Relaxed structures from a DFT study of these cases:
- an O vacancy near the interface of amorphous Al2O3 on amorphous InGaZn4O7
- an O vacancy with 2 N in place of 2 O beside it near the interface of amorphous Al2O3 on amorphous InGaZn4O7

They can include metastable forms and reference structures, such as a clean host or a free molecule. Learned potentials proposed many of the starting structures, and made any amorphous part.

A periodic cell (Al52Ga11In11N2O152Zn44, charge +1, net moment 1 μB), relaxed in r2SCAN:
272
Lattice="11 0 0 0 11 0 0 0 25.5228" pbc="T T T"
Al 3.623 1.345 0.056
Zn 3.558 4.397 0.056
Zn 0.561 1.336 0.229
O 5.532 3.93 0.177
O 8.536 7.71 0.166
Al 10.683 4.569 0.361
Zn 2.209 6.979 0.422
Zn 10.495 7.887 0.439
Zn 5.079 8.624 0.397
Ga 6.649 0.49 0.522
O 7 9.718 0.59
In 7.529 5.782 0.654
O 3.2 8.836 0.809
Zn 8.611 2.329 1.424
O 6.008 7.169 1.439
O 2.97 5.586 1.457
O 3.946 1.885 1.709
O 10.413 1.575 1.84
O 6.858 1.386 2.123
O 7.744 4.002 2.085
O 0.872 7.588 2.066
In 7.74 8.431 2.123
O 10.837 4.474 2.155
In 5.676 3.196 2.285
Zn 4.442 6.51 2.386
Zn 1.341 5.693 2.623
O 8.759 6.635 2.618
Zn 2.333 8.889 2.662
Zn 10.713 10.904 2.795
O 9.522 9.383 2.93
O 1.661 10.686 3.045
Ga 3.034 0.959 3.057
Zn 0.328 2.784 3.185
O 4.864 4.869 3.339
Zn 10.464 7.682 3.506
O 3.774 7.883 3.638
O 6.927 9.553 3.649
In 8.964 4.828 3.652
Zn 6.303 0.564 3.798
O 2.155 2.452 3.8
O 4.398 10.968 3.785
O 5.376 2.478 4.447
Zn 5.206 8.991 4.434
O 1.922 5.444 4.495
Ga 8.643 10.02 4.582
O 10.205 3.377 4.733
In 3.417 3.854 4.679
O 10.27 0.172 4.776
Zn 5.694 5.816 4.834
O 0.916 8.348 4.779
O 9.961 6.29 5.115
Zn 2.585 7.29 5.106
O 7.526 5.052 5.231
Zn 1.038 10.34 5.229
O 7.63 0.435 5.309
Zn 4.339 0.7 5.638
O 6.328 7.43 5.585
Zn 9.424 1.606 5.83
In 0.364 4.838 5.841
O 8.924 8.653 5.783
Ga 8.113 6.885 5.889
O 2.49 0.407 6.123
In 6.439 3.309 6.144
O 4.632 4.702 6.11
O 4.95 9.818 6.193
In 10.757 7.967 6.589
O 1.79 3.636 6.804
Zn 6.588 10.836 6.847
O 3.281 7.691 6.86
O 8.169 2.474 7.042
O 5.398 1.511 7.145
Zn 1.511 1.692 7.075
Zn 5.334 8.191 7.239
O 0.904 9.562 7.191
Zn 2.952 9.676 7.266
O 10.679 1.461 7.572
O 0.571 6.237 7.562
O 8.667 6.897 7.699
Zn 4.714 5.168 7.994
O 6.292 4.076 8.197
Zn 2.386 6.854 8.309
Zn 9.597 2.794 8.434
O 6.681 9.697 8.385
Zn 0.004 10.728 8.451
Zn 4.106 1.149 8.618
O 5.642 6.818 8.564
Zn 6.795 2.232 8.653
Ga 1.995 3.853 8.669
Zn 7.361 5.679 8.695
O 3.877 10.252 8.888
O 2.502 2.121 9.034
In 8.212 8.541 9.044
Zn 10.428 5.722 9.1
O 8.906 4.537 9.176
O 3.188 5.14 9.188
O 9.919 9.475 9.431
O 0.487 4.001 9.662
O 8.348 2.035 9.916
O 5.553 1.398 9.983
O 2.398 7.64 10.02
O 1.204 10.799 9.987
Zn 5.784 10.352 10.079
Zn 5.63 7.368 10.412
O 7.635 7.107 10.454
Ga 8.347 3.735 10.736
In 2.867 9.645 10.659
O 10.565 6.482 10.926
In 1.597 1.56 10.953
Zn 3.548 5.245 11.198
O 4.857 8.994 11.221
Zn 10.671 9.974 11.176
O 7.416 10.385 11.248
Ga 8.482 0.828 11.319
O 6.62 3.936 11.255
Ga 1.176 7.256 11.3
Ga 5.409 2.525 11.405
O 10.314 0.921 11.564
Zn 0.383 4.545 11.605
O 3.864 3.43 11.83
O 3.138 0.396 11.915
Zn 8.962 7.276 11.889
O 5.01 6.284 11.965
O 1.16 8.918 12.031
O 9.54 3.975 12.059
O 1.91 5.792 12.346
O 0.991 2.848 12.445
Zn 6.447 5.284 12.695
O 9.437 9.025 12.671
Zn 4.826 8.018 12.937
O 5.545 1.563 13.036
O 8.288 1.742 12.977
Ga 10.133 2.248 13.066
Zn 7.658 9.736 13.059
Al 4.04 0.611 13.389
O 8.027 6.425 13.465
Zn 0.051 8.845 13.696
Zn 4.109 3.395 13.75
Zn 8.895 4.757 13.828
O 3.142 7.794 13.855
Al 2.022 6.479 14.03
O 7.021 4.034 14.141
O 6.399 8.485 14.066
Zn 1.533 2.167 14.213
O 10.95 1.123 14.326
Ga 6.982 2.037 14.323
O 0.321 7.007 14.284
O 4.259 10.121 14.365
O 3.291 1.746 14.469
O 10.296 3.702 14.454
O 7.13 10.829 14.693
O 1.31 9.788 14.883
Al 7.472 7.319 14.956
Al 2.911 9.103 14.999
N 4.351 4.5 15.265
Al 5.777 9.819 15.304
Al 0.245 0 15.587
O 5.652 2.623 15.704
Al 6.237 4.474 15.736
O 8.142 1.824 15.904
N 2.122 6.029 15.852
O 6.435 6.293 15.954
Al 0.375 6.727 16.036
O 8.848 7.665 16.014
O 9.68 10.243 15.963
Al 8.174 0.124 16.095
O 1.482 3.19 16.127
Al 10.754 3.805 16.095
Al 2.786 4.393 16.229
O 3.183 8.468 16.628
O 6.387 8.809 16.648
O 10.322 5.463 16.66
O 5.293 10.995 16.67
O 7.655 4.232 16.887
O 0.833 0.601 17.047
Al 9.664 8.823 17.02
Al 5.05 1.682 17.06
O 0.335 8.198 17.059
O 9.995 2.967 17.354
Al 3.32 6.549 17.392
Al 1.661 1.989 17.516
Al 8.103 2.595 17.524
Al 8.779 5.378 17.609
Al 6.353 7.307 17.625
O 3.39 1.591 17.822
O 7.715 10.872 17.802
O 3.112 4.684 17.913
Al 1.886 8.73 17.853
Al 6.08 10.111 18.031
O 6.26 2.398 18.205
O 4.927 6.442 18.241
O 7.74 6.542 18.452
O 2.332 7.23 18.637
O 9.522 9.415 18.692
O 2.219 10.124 18.824
O 1.204 2.924 18.931
O 5.845 8.683 19.035
O 8.851 1.87 19.068
Al 3.377 0.419 19.237
Al 10.272 3.064 19.153
O 9.221 4.589 19.184
Al 8.943 0.111 19.256
O 5.127 0.127 19.353
Al 2.55 4.171 19.529
Al 5.783 3.089 19.727
O 6.443 4.712 20.022
Al 5.165 5.941 19.971
O 3.977 3.065 20.098
O 1.129 5.282 20.061
Al 10.013 8.528 20.104
Al 8.135 5.634 20.156
O 0.739 8.432 20.163
O 10.695 0.247 20.285
Al 1.989 6.966 20.354
O 9.232 7.054 20.436
Al 1.209 10.172 20.437
O 3.562 5.562 20.58
Al 5.008 8.629 20.585
O 7.77 10.774 20.584
O 2.489 0.443 20.796
Al 6.126 0.331 20.903
O 10.585 3 20.957
O 3.281 8.332 20.985
O 5.83 7.121 21.144
O 5.952 2.068 21.159
Al 0.581 4.364 21.44
Al 10.765 1.404 21.705
O 9.557 9.197 21.687
O 5.311 9.954 21.679
Al 4.298 2.611 21.853
O 2.204 3.764 22.03
O 8.388 5.543 22.023
O 1.83 6.617 22.144
Al 9.019 7.291 22.194
Al 8.412 10.467 22.262
O 0.973 10.079 22.374
O 9.245 1.116 22.549
Al 3.294 5.323 22.503
Al 2.378 0.319 22.596
O 4 1.131 22.777
O 4.725 4.079 22.799
Al 2.968 8.063 22.767
O 6.84 0.313 23.005
O 1.097 1.616 22.953
O 10.788 4.795 22.975
O 7.615 7.956 22.973
O 4.212 6.818 23.136
Al 5.971 7.204 23.059
O 10.438 7.473 23.271
O 7.552 3.372 23.397
Al 8.955 4.575 23.351
Al 10.623 9.299 23.384
Al 5.076 10.543 23.41
O 3.266 9.836 23.506
Al 7.902 1.655 23.565
Al 0.825 6.341 23.677
Al 1.666 3.258 23.783
O 8.961 9.926 23.928
Al 6.039 4.215 23.994
O 2.287 5.077 24.087
O 5.751 8.843 24.112
O 6.549 5.876 24.178
O 1.946 7.847 24.242
Al 7.685 8.867 24.562
O 3.06 2.735 24.748
Al 2.122 9.562 25.032
O 5.05 0.4 25.104
O 0.423 3.16 25.126
O 9.069 4.705 25.14
O 0.299 9.518 25.096
O 8.013 1.477 25.291
O 0.332 6.133 25.43
O 2.176 0.32 25.517

A periodic cell (Al52Ga11In11N2O152Zn44, charge +2), relaxed in r2SCAN:
272
Lattice="11 0 0 0 11 0 0 0 25.5228" pbc="T T T"
Al 3.639 1.317 0.042
Zn 3.557 4.346 0.048
Zn 0.581 1.299 0.234
O 5.521 3.872 0.17
O 8.578 7.723 0.159
Al 10.71 4.534 0.342
Zn 2.254 6.954 0.389
Zn 10.53 7.865 0.438
Zn 5.109 8.614 0.369
Ga 6.659 0.473 0.511
O 7.019 9.701 0.56
In 7.588 5.8 0.672
O 3.222 8.812 0.779
Zn 8.622 2.299 1.403
O 3 5.57 1.433
O 6.03 7.182 1.422
O 3.942 1.869 1.697
O 10.429 1.552 1.838
O 6.872 1.359 2.11
O 7.771 3.976 2.07
O 10.869 4.451 2.135
O 0.882 7.593 2.083
In 7.755 8.448 2.124
In 5.711 3.192 2.269
Zn 4.465 6.523 2.368
Zn 1.357 5.687 2.577
O 8.718 6.601 2.566
Zn 2.369 8.901 2.619
Zn 10.713 10.9 2.817
O 9.541 9.365 2.976
O 1.676 10.682 3.046
Ga 3.051 0.961 3.061
Zn 0.329 2.776 3.182
O 4.895 4.888 3.312
Zn 10.492 7.683 3.519
O 3.808 7.915 3.614
In 8.941 4.824 3.651
O 6.955 9.589 3.655
Zn 6.315 0.626 3.846
O 2.16 2.433 3.837
O 4.403 10.997 3.838
O 5.473 2.522 4.396
O 1.959 5.479 4.449
Zn 5.255 8.99 4.451
In 3.452 3.867 4.626
Ga 8.647 10.027 4.616
O 10.204 3.388 4.726
O 10.29 0.185 4.815
Zn 5.741 5.788 4.822
O 0.938 8.4 4.838
O 9.952 6.338 5.057
Zn 2.621 7.324 5.072
Zn 1.054 10.348 5.191
O 7.56 5.04 5.282
O 7.669 0.463 5.354
O 6.345 7.413 5.584
Zn 4.311 0.586 5.707
In 0.38 4.869 5.75
O 8.911 8.671 5.843
Zn 9.403 1.606 5.914
Ga 8.12 6.887 5.932
O 4.632 4.7 6.083
O 2.447 0.306 6.197
In 6.44 3.283 6.187
O 5.059 9.81 6.222
In 10.767 7.998 6.582
O 1.808 3.633 6.71
O 3.263 7.789 6.83
Zn 1.461 1.729 6.895
Zn 6.65 10.847 6.92
O 5.394 1.512 7.082
O 8.165 2.485 7.167
Zn 5.359 8.194 7.241
O 0.571 6.212 7.448
Zn 2.847 9.667 7.429
O 0.791 9.538 7.471
O 10.704 1.567 7.602
O 8.687 6.897 7.762
Zn 4.658 5.188 7.947
O 6.225 4.108 8.214
Zn 2.342 6.883 8.218
O 6.758 9.667 8.444
Zn 9.629 2.913 8.537
Zn 4.189 1.283 8.58
Ga 1.924 3.905 8.554
O 5.549 6.819 8.563
Zn 0.045 10.902 8.596
Zn 6.904 2.407 8.821
Zn 7.267 5.685 8.864
Zn 10.195 5.765 8.897
O 3.827 10.403 8.973
O 2.607 2.273 9.052
O 3.092 5.203 9.127
In 8.356 8.552 9.167
O 8.767 4.526 9.378
O 0.37 4.074 9.489
O 9.511 10.221 9.684
O 2.363 7.832 9.853
O 5.57 1.528 10.015
Zn 5.68 10.337 10.037
O 8.495 2.11 10.085
O 1.155 0.056 10.234
O 10.33 7.216 10.197
Zn 5.509 7.405 10.393
O 7.486 7.144 10.452
Ga 8.541 0.441 10.824
In 2.821 9.736 10.752
Ga 0.979 7.396 10.92
In 2.046 1.795 11.011
Ga 8.391 3.744 11.117
Zn 3.488 5.267 11.082
O 4.735 8.971 11.245
O 7.149 10.433 11.318
O 6.58 3.988 11.366
Zn 0.325 4.468 11.415
Zn 10.761 10.105 11.351
Ga 5.368 2.584 11.495
Zn 8.93 7.009 11.764
O 3.745 3.465 11.886
O 9.54 5.024 11.916
O 1.637 5.885 11.986
O 4.914 6.226 11.97
O 1.086 8.873 12.008
O 3.257 0.474 12.054
O 9.79 0.546 12.169
O 0.738 2.767 12.297
O 9.273 8.73 12.627
Zn 6.459 5.355 12.766
O 8.414 2.716 12.935
Zn 4.71 7.946 12.925
Zn 7.61 9.628 12.995
O 5.661 1.568 13.103
Ga 10.124 2.066 13.209
Al 4.077 0.811 13.559
O 7.887 6.257 13.73
Al 1.753 6.483 13.691
O 2.943 7.772 13.701
Zn 10.856 8.815 13.664
Zn 4.089 3.994 13.939
Zn 9.55 5.295 13.89
Ga 7.066 2.311 14.119
O 6.221 8.42 14.086
Zn 1.526 2.513 14.201
O 0.045 6.92 14.204
O 6.141 4.002 14.328
O 3.366 2.18 14.43
O 10.538 3.777 14.438
O 0.109 1.234 14.496
O 4.129 10.23 14.464
O 7.161 10.708 14.602
O 1.2 9.711 14.792
Al 2.818 9.04 14.9
Al 7.289 7.31 15.051
N 1.852 5.623 15.308
Al 5.725 9.848 15.255
N 3.329 5.28 15.51
Al 0.261 10.948 15.612
O 7.887 1.873 15.807
O 9.642 10.252 15.883
Al 8.106 0.133 16.004
Al 6.202 4.548 16.038
Al 0.452 6.687 15.963
Al 0.019 3.923 16.111
O 6.237 6.308 16.096
O 8.674 7.656 16.109
O 1.603 3.024 16.294
O 4.937 3.303 16.52
Al 3.213 3.763 16.532
O 3.076 8.261 16.469
O 5.429 0.182 16.604
O 6.24 8.835 16.643
O 10.361 5.522 16.683
O 7.751 4.26 16.818
O 0.325 8.164 16.96
Al 9.645 8.819 16.963
O 0.804 0.381 17.154
O 10.09 2.995 17.251
Al 3.425 6.298 17.335
Al 5.089 1.719 17.371
Al 8.235 2.626 17.475
Al 1.551 1.816 17.632
Al 8.813 5.456 17.593
Al 6.304 7.365 17.73
O 7.777 10.844 17.734
Al 1.906 8.598 17.799
O 3.336 1.522 17.89
O 3.029 4.608 18.034
Al 6.123 10.147 17.977
O 6.481 2.385 18.298
O 4.937 6.393 18.34
O 7.711 6.529 18.481
O 2.334 7.064 18.516
O 9.553 9.364 18.652
O 2.341 9.964 18.795
O 8.998 1.81 18.954
O 1.187 2.81 19.026
O 5.86 8.727 19.029
Al 10.315 3.067 19.127
O 9.203 4.548 19.124
Al 9.021 0.064 19.201
Al 3.405 0.301 19.239
O 5.193 0.212 19.259
Al 2.548 4.078 19.662
Al 5.908 3.074 19.794
Al 5.17 5.881 20.042
O 4.078 3.027 20.114
O 6.487 4.7 20.081
O 1.102 5.23 20.05
O 0.768 8.355 20.069
Al 10.039 8.467 20.059
Al 8.156 5.599 20.155
O 10.749 0.186 20.265
Al 2.002 6.883 20.288
O 9.286 6.986 20.418
Al 1.25 10.075 20.415
O 7.827 10.757 20.527
O 3.558 5.507 20.611
Al 5.017 8.584 20.573
O 2.519 0.35 20.764
Al 6.194 0.305 20.881
O 3.292 8.267 20.932
O 10.528 2.999 20.957
O 5.848 7.104 21.146
O 6.045 2.034 21.199
Al 0.536 4.354 21.444
O 9.583 9.141 21.64
O 5.3 9.957 21.603
Al 10.776 1.386 21.654
Al 4.387 2.563 21.866
O 2.183 3.738 21.966
O 8.404 5.514 22.016
O 1.827 6.588 22.113
Al 9.043 7.26 22.176
Al 8.461 10.432 22.218
O 1.022 9.977 22.338
O 9.264 1.085 22.51
Al 3.294 5.289 22.503
Al 2.399 0.265 22.564
O 4.023 1.085 22.742
Al 2.961 8.022 22.726
O 4.743 4.048 22.801
O 1.118 1.562 22.893
O 6.872 0.254 22.957
O 10.786 4.772 22.989
O 7.639 7.921 22.964
O 4.22 6.789 23.118
Al 5.987 7.178 23.07
O 10.453 7.438 23.262
O 7.563 3.34 23.398
Al 8.954 4.551 23.358
Al 10.658 9.253 23.369
Al 5.096 10.511 23.375
Al 7.922 1.615 23.537
O 3.292 9.797 23.473
Al 1.673 3.204 23.746
Al 0.836 6.309 23.665
O 9.003 9.899 23.883
Al 6.056 4.189 24.012
O 2.289 5.026 24.056
O 5.769 8.827 24.074
O 6.566 5.851 24.192
O 1.962 7.812 24.217
Al 7.724 8.855 24.539
O 3.071 2.691 24.708
Al 2.146 9.532 25.002
O 5.068 0.379 25.074
O 0.435 3.114 25.096
O 9.088 4.688 25.141
O 0.327 9.489 25.075
O 8.032 1.436 25.265
O 0.368 6.106 25.43
O 2.195 0.287 25.491

A periodic cell (Al52Ga11In11N2O152Zn44, charge +2), relaxed in r2SCAN:
272
Lattice="11 0 0 0 11 0 0 0 25.5228" pbc="T T T"
Al 3.636 1.344 0.041
Zn 3.567 4.399 0.078
Zn 0.574 1.335 0.232
O 5.536 3.934 0.186
O 8.541 7.709 0.175
Al 10.683 4.57 0.365
Zn 2.222 6.978 0.407
Zn 5.081 8.639 0.393
Ga 6.657 0.484 0.531
Zn 10.494 7.879 0.481
O 6.996 9.71 0.6
In 7.534 5.784 0.676
O 3.199 8.835 0.802
O 6.004 7.18 1.434
Zn 8.625 2.314 1.453
O 2.977 5.598 1.457
O 3.937 1.881 1.702
O 10.433 1.561 1.848
O 6.865 1.371 2.133
O 7.753 3.983 2.096
O 0.868 7.589 2.103
In 7.736 8.427 2.135
O 10.843 4.466 2.16
In 5.692 3.187 2.28
Zn 4.45 6.519 2.386
Zn 1.344 5.692 2.605
O 8.723 6.608 2.598
Zn 2.349 8.891 2.645
Zn 10.714 10.887 2.796
Ga 3.041 0.956 3.05
O 9.53 9.362 2.955
O 1.667 10.682 3.034
Zn 0.339 2.777 3.186
O 4.887 4.878 3.323
Zn 10.475 7.678 3.535
O 3.782 7.896 3.634
In 8.958 4.819 3.653
O 6.939 9.557 3.667
Zn 6.311 0.578 3.817
O 2.162 2.433 3.832
O 4.4 10.967 3.791
O 5.413 2.488 4.412
Zn 5.22 8.985 4.434
O 1.95 5.456 4.468
Ga 8.651 10.007 4.6
O 10.207 3.366 4.738
In 3.445 3.859 4.651
O 10.292 0.158 4.797
Zn 5.746 5.791 4.817
O 0.936 8.375 4.84
O 9.964 6.308 5.08
Zn 2.61 7.29 5.1
Zn 1.048 10.329 5.204
O 7.662 0.444 5.314
O 7.563 5.026 5.275
Zn 4.323 0.636 5.64
O 6.363 7.408 5.578
Zn 9.432 1.598 5.844
In 0.384 4.845 5.784
O 8.932 8.652 5.819
Ga 8.138 6.876 5.92
O 2.468 0.315 6.148
In 6.447 3.277 6.149
O 4.663 4.687 6.087
O 4.975 9.8 6.203
In 10.771 7.962 6.602
O 1.831 3.635 6.727
Zn 6.624 10.817 6.847
O 3.296 7.705 6.855
Zn 1.534 1.719 6.957
O 5.412 1.492 7.068
O 8.168 2.426 7.1
Zn 5.381 8.172 7.222
Zn 2.938 9.638 7.303
O 0.866 9.497 7.417
O 0.609 6.196 7.479
O 10.729 1.534 7.563
O 8.742 6.893 7.745
Zn 4.746 5.186 7.947
O 6.301 4.069 8.204
Zn 2.372 6.858 8.281
Zn 9.635 2.846 8.43
O 6.714 9.628 8.353
Zn 4.197 1.186 8.546
O 5.671 6.804 8.543
Zn 0.104 10.857 8.523
Ga 2.009 3.887 8.576
Zn 6.908 2.3 8.707
Zn 7.374 5.636 8.791
O 2.582 2.162 8.935
O 3.818 10.313 8.931
Zn 10.374 5.724 9.018
O 3.209 5.15 9.119
In 8.245 8.489 9.123
O 8.901 4.46 9.251
O 9.53 10.091 9.522
O 0.556 4.112 9.638
O 5.648 1.402 9.928
O 8.541 2.025 10.032
O 2.479 7.607 10.011
Zn 5.643 10.239 9.994
O 1.118 10.956 10.197
O 7.595 7.021 10.447
O 10.514 7.069 10.397
Zn 5.595 7.315 10.403
Ga 8.537 0.301 10.619
In 2.829 9.624 10.699
In 2.044 1.707 10.928
Ga 8.445 3.71 10.947
Zn 3.521 5.257 11.096
O 7.23 10.199 11.147
Ga 1.145 7.218 11.179
O 4.774 8.889 11.214
Zn 10.718 9.817 11.177
O 6.662 3.874 11.34
Ga 5.418 2.493 11.371
O 3.752 3.333 11.641
Zn 0.436 4.445 11.588
Zn 9.01 6.878 11.826
O 3.335 0.379 11.858
O 9.56 4.865 11.871
O 4.989 6.178 11.936
O 1.168 8.857 12.002
O 9.682 0.242 12.067
O 0.645 2.594 12.192
O 1.774 5.786 12.319
O 9.379 8.591 12.698
Zn 6.412 5.216 12.802
Zn 4.751 7.897 12.927
Zn 7.726 9.576 12.911
O 5.621 1.531 13.01
Ga 10.132 1.724 12.958
O 8.559 2.694 13.098
Al 4.027 0.729 13.416
Zn 4.027 3.693 13.647
Zn 0.026 8.844 13.646
O 7.959 6.097 13.714
Zn 9.24 4.618 13.801
O 3.03 7.862 13.772
O 6.356 8.416 14.005
Ga 7.051 2.174 14.102
Al 2.019 6.455 14.087
O 3.144 2.017 14.189
Zn 1.365 2.685 14.207
O 6.236 3.847 14.273
O 4.177 10.235 14.397
O 7.146 10.787 14.442
O 10.923 1.424 14.535
O 10.967 4.199 14.477
O 0.408 7.098 14.518
O 1.258 9.95 14.701
Al 7.366 7.257 14.945
Al 2.808 9.161 14.928
N 4.061 5.074 14.982
Al 5.751 9.851 15.166
Al 0.259 0.091 15.57
N 2.774 5.781 15.626
O 7.845 1.859 15.839
O 9.663 10.384 15.759
Al 8.104 0.159 15.851
Al 5.919 4.587 15.887
Al 10.47 7.189 15.967
O 8.784 7.866 15.953
O 6.38 6.328 16.063
Al 0.001 4.088 16.206
O 1.622 3.194 16.299
Al 3.21 4.069 16.358
O 4.812 3.223 16.548
O 2.904 8.502 16.548
O 5.471 0.198 16.557
O 6.009 8.775 16.564
O 10.211 5.649 16.734
O 7.506 4.219 16.857
O 0.768 0.557 17.111
O 0.029 8.441 17.082
Al 9.338 9.258 17.132
O 9.947 3.196 17.247
Al 5.01 1.69 17.359
Al 3.228 6.505 17.381
O 7.819 10.398 17.426
Al 8.104 2.624 17.46
Al 1.627 1.926 17.597
Al 8.672 5.291 17.637
Al 6.259 7.336 17.652
Al 1.668 8.73 17.8
Al 6.072 10.069 17.877
O 3.309 1.445 17.952
O 3.045 4.727 17.99
O 6.428 2.272 18.346
O 4.827 6.507 18.291
O 7.691 6.544 18.43
O 2.137 7.203 18.55
O 9.011 1.765 18.857
O 9.59 9.577 18.864
O 2.123 10.03 18.881
O 1.141 2.909 18.969
O 5.938 8.712 19.022
Al 10.272 3.103 19.127
O 5.133 0.104 19.23
O 9.094 4.527 19.217
Al 3.333 0.251 19.275
Al 9.217 0.185 19.527
Al 2.523 4.168 19.583
Al 5.818 3.103 19.766
O 6.405 4.738 20.029
Al 5.106 5.942 19.986
O 4.003 3.084 20.107
O 1.071 5.271 20.069
Al 8.071 5.657 20.178
Al 10.005 8.505 20.151
Al 1.951 6.948 20.324
O 0.713 8.384 20.273
O 10.798 0.31 20.434
O 9.171 7.065 20.441
Al 1.235 10.102 20.547
O 3.51 5.57 20.59
Al 5.05 8.624 20.562
O 7.831 10.889 20.605
Al 6.144 0.331 20.785
O 2.551 0.343 20.857
O 3.307 8.323 20.941
O 10.519 3.023 20.97
O 5.838 7.115 21.133
O 5.952 2.038 21.167
Al 0.537 4.377 21.46
O 5.351 9.988 21.621
O 9.547 9.226 21.707
Al 10.784 1.48 21.804
Al 4.312 2.597 21.863
O 2.173 3.772 22.018
O 8.367 5.545 22.037
O 1.825 6.621 22.139
Al 9.002 7.283 22.215
Al 8.405 10.483 22.322
Al 3.276 5.329 22.505
O 1.004 10.039 22.455
O 9.258 1.137 22.608
Al 2.405 0.303 22.655
Al 2.97 8.062 22.741
O 4.014 1.139 22.815
O 4.717 4.081 22.793
O 1.132 1.624 22.982
O 10.765 4.806 22.996
O 7.609 7.97 22.978
O 6.865 0.295 23.071
O 4.212 6.818 23.12
Al 5.968 7.208 23.072
O 10.428 7.47 23.274
O 7.534 3.375 23.408
Al 8.934 4.582 23.371
Al 10.623 9.286 23.43
Al 5.111 10.551 23.396
O 3.311 9.816 23.492
Al 7.896 1.665 23.605
Al 0.822 6.35 23.68
Al 1.683 3.274 23.8
Al 6.026 4.224 24.003
O 8.976 9.92 23.966
O 2.284 5.081 24.087
O 5.753 8.845 24.105
O 6.547 5.881 24.185
O 1.952 7.846 24.229
Al 7.686 8.864 24.58
O 3.076 2.751 24.757
Al 2.129 9.549 25.017
O 5.06 0.391 25.113
O 0.431 3.163 25.131
O 0.307 9.496 25.138
O 9.065 4.706 25.154
O 8.025 1.482 25.323
O 2.184 0.322 25.447
O 0.34 6.137 25.442
